Relaxed point defects in Na2Ti6O13 (C2/m)

Each is one defect in a periodic cell, named by the atoms that it adds and removes. Nearby atoms may have rearranged, and its site needn't be the most stable one. Unless it was free, the lattice is the bulk crystal's, which may come from another functional.

One O vacancy (Na12O77Ti36), relaxed in r2SCAN:
125
Lattice="0 11.1802 0 -6.0951 -5.5901 -9.1064 -2.9132 22.3604 18.1772" pbc="T T T"
O -6.101 -1.644 -9.054
O -6.101 1.644 -9.054
O -5.446 -1.877 -6.415
O -5.446 1.877 -6.415
O -5.453 5.59 -6.438
O -3.635 0 -5.155
O -3.637 3.728 -5.169
O -3.637 7.453 -5.169
Ti -4.211 -1.863 -5.108
Ti -4.211 1.863 -5.108
Ti -4.215 5.59 -5.122
O -5.05 1.871 -3.482
O -5.122 5.59 -3.54
O -5.05 9.309 -3.482
Na -6.557 11.18 -2.543
Na -6.597 3.713 -2.335
Na -6.597 7.467 -2.335
O -3.246 0 -2.222
O -3.254 3.763 -2.169
O -3.254 7.417 -2.169
Ti -3.748 1.882 -2.058
Ti -3.844 5.59 -2.108
Ti -3.748 9.298 -2.058
O -1.982 1.874 -1.014
O -1.982 9.307 -1.014
Ti -1.595 3.714 -0.867
Ti -1.595 7.466 -0.867
O -5.017 5.59 -0.794
O -4.937 9.305 -0.769
Ti -1.591 11.18 -0.842
O -4.937 13.055 -0.769
O -7.537 9.273 -0.019
O -7.537 13.087 -0.019
O -2.611 3.953 0.743
O -2.611 7.227 0.743
O -2.575 11.18 0.806
Ti -5.965 5.59 0.872
Ti -5.95 9.316 0.874
Ti -5.95 13.044 0.874
O -5.546 7.448 1.084
O -5.541 11.18 1.076
O -5.546 14.912 1.084
Na -0.929 5.59 2.12
Ti -3.755 7.432 2.08
Ti -3.758 11.18 2.102
Ti -3.755 14.928 2.08
O -4.248 9.307 2.217
O -4.248 13.054 2.217
O -4.307 16.77 2.276
O -6.908 9.32 2.649
Na -0.936 9.346 2.632
O -6.908 13.041 2.649
Na -0.936 13.014 2.632
O -6.938 16.77 2.665
O -2.467 7.483 3.494
O -2.456 11.18 3.525
O -2.467 14.877 3.494
O -5.103 11.18 3.894
O -5.11 14.906 3.902
O -5.11 18.634 3.902
Ti -5.674 9.313 3.964
Ti -5.674 13.048 3.964
Ti -5.691 16.77 3.955
Ti -3.317 11.18 5.146
Ti -3.314 14.908 5.124
Ti -3.314 18.633 5.124
O -3.888 9.318 5.196
O -3.888 13.043 5.196
O -3.874 16.77 5.189
O -6.533 13.062 5.578
O -6.531 16.77 5.591
O -6.533 20.478 5.578
O -2.082 14.903 6.438
O -2.082 18.637 6.438
O -2.09 11.18 6.461
Na -8.013 14.916 6.608
Na -8.013 18.625 6.608
O -4.743 11.18 6.856
O -4.723 14.909 6.854
O -4.723 18.632 6.854
Na -8.002 22.36 6.878
Ti -5.245 13.049 7.003
Ti -5.235 16.77 7.003
Ti -5.245 20.492 7.003
O -3.47 13.043 8.025
O -3.445 16.77 8.031
O -3.47 20.498 8.025
Ti -3.04 14.907 8.227
Ti -3.04 18.633 8.227
Ti -3.061 22.36 8.24
O -6.402 16.77 8.308
O -6.442 20.498 8.29
O -6.442 24.222 8.29
O -1.473 22.36 9.119
O -8.99 27.951 9.085
O -4.026 14.896 9.895
O -4.026 18.644 9.895
O -4.029 22.36 9.909
Ti -7.414 16.77 9.962
Ti -7.424 20.513 9.967
Ti -7.424 24.208 9.967
O -7.002 18.646 10.164
O -6.963 22.36 10.196
O -7.002 26.075 10.164
Ti -5.218 18.636 11.184
Ti -5.202 22.36 11.217
Ti -5.218 26.085 11.184
O -5.721 27.951 11.326
O -5.711 20.495 11.357
O -5.711 24.226 11.357
Na -2.416 20.493 11.482
Na -2.416 24.228 11.482
Na -2.415 16.77 11.634
O -3.91 18.612 12.615
O -3.909 22.36 12.634
O -3.91 26.109 12.615
Ti -4.761 26.108 14.226
Ti -4.761 29.793 14.226
O -5.31 20.477 14.325
Ti -4.764 22.36 14.255
O -5.31 24.244 14.325
O -5.365 27.951 14.302
O -3.523 22.36 15.559
O -3.547 26.187 15.576
O -3.547 29.714 15.576
